Relaxed surfaces of TbVO4 (I41/amd)

Miller indices refer to the conventional cell with roughly a = 7.2 Å, c = 6.3 Å. A slab's termination, or an adsorbate's site, needn't be the most stable one. Unless it was free, the lattice is the bulk crystal's, which may come from another functional.

A (100) slab (24 O, 6 Tb and 6 V atoms), relaxed in r2SCAN:
36
Lattice="6.2913 0 0 0 7.1572 0 0 0 25.161" pbc="T T F"
O 0.375 1.789 7.75
O 5.916 5.368 7.75
O 4.376 0.483 8.891
V 5.516 1.789 8.944
O 4.376 3.095 8.891
O 1.916 4.062 8.891
V 0.776 5.368 8.944
O 1.916 6.674 8.891
Tb 2.322 1.789 9.072
Tb 3.97 5.368 9.072
O 0.278 1.789 10.324
O 6.014 5.368 10.324
O 2.826 1.789 11.271
O 3.466 5.368 11.271
O 5.007 0.475 12.58
Tb 0.761 1.789 12.58
V 3.925 1.789 12.58
O 5.007 3.104 12.58
O 1.285 4.054 12.58
V 2.366 5.368 12.58
Tb 5.53 5.368 12.58
O 1.285 6.682 12.58
O 2.826 1.789 13.89
O 3.466 5.368 13.89
O 0.278 1.789 14.837
O 6.014 5.368 14.837
Tb 2.322 1.789 16.089
Tb 3.97 5.368 16.089
V 5.516 1.789 16.217
V 0.776 5.368 16.217
O 4.376 0.483 16.27
O 4.376 3.095 16.27
O 1.916 4.062 16.27
O 1.916 6.674 16.27
O 0.375 1.789 17.411
O 5.916 5.368 17.411

A (310) slab (40 O, 10 Tb and 10 V atoms), relaxed in r2SCAN:
60
Lattice="6.2913 0 0 -3.1457 11.3165 0 0 0 28.054" pbc="T T F"
O 2.659 10.493 7.731
O 1.996 0.492 8.408
V -2.386 10.745 8.847
O 3.476 6.898 8.884
Tb 0.761 10.644 9.051
O -1.326 9.405 9.248
O 1.179 8.515 9.544
O 2.764 3.526 10.031
V 2.345 7.302 10.017
Tb -0.861 7.354 10.136
O 2.854 11.214 10.172
O 1.213 6.052 10.39
O -1.241 5.143 10.667
O 3.457 0.113 11.101
V 3.916 3.93 11.153
Tb 0.816 3.984 11.278
O 3.394 7.738 11.321
O 5.067 2.683 11.521
O 1.288 1.81 11.946
O -0.338 8.063 12.211
V 2.36 0.552 12.347
Tb 5.516 0.574 12.296
O 2.873 4.393 12.455
O -1.885 10.632 12.767
O 1.848 9.72 13.032
O 0.322 4.688 13.353
V 0.771 8.476 13.451
Tb 3.897 8.489 13.456
O 3.452 0.972 13.581
O 1.856 7.235 13.87
O 4.435 6.345 14.184
O -0.306 1.292 14.473
V -0.771 5.103 14.603
Tb 2.395 5.091 14.598
O -0.322 8.892 14.701
O 4.444 3.859 15.022
O 1.885 2.948 15.287
O 3.418 9.187 15.599
V 0.785 1.711 15.707
Tb 3.921 1.689 15.758
O 0.338 5.516 15.843
O 1.858 0.453 16.108
O 1.224 10.896 16.533
O 2.897 5.841 16.733
Tb -0.816 9.596 16.776
V 2.375 9.65 16.901
O -0.311 2.15 16.953
O 1.241 8.437 17.386
O -1.213 7.528 17.664
O 3.438 2.366 17.882
Tb 0.861 6.226 17.918
V 3.946 6.278 18.037
O -2.764 10.054 18.023
O -1.179 5.065 18.51
O 1.326 4.175 18.806
Tb -0.761 2.936 19.003
V 2.386 2.835 19.207
O 2.815 6.682 19.17
O 1.15 1.771 19.646
O 3.632 3.086 20.323
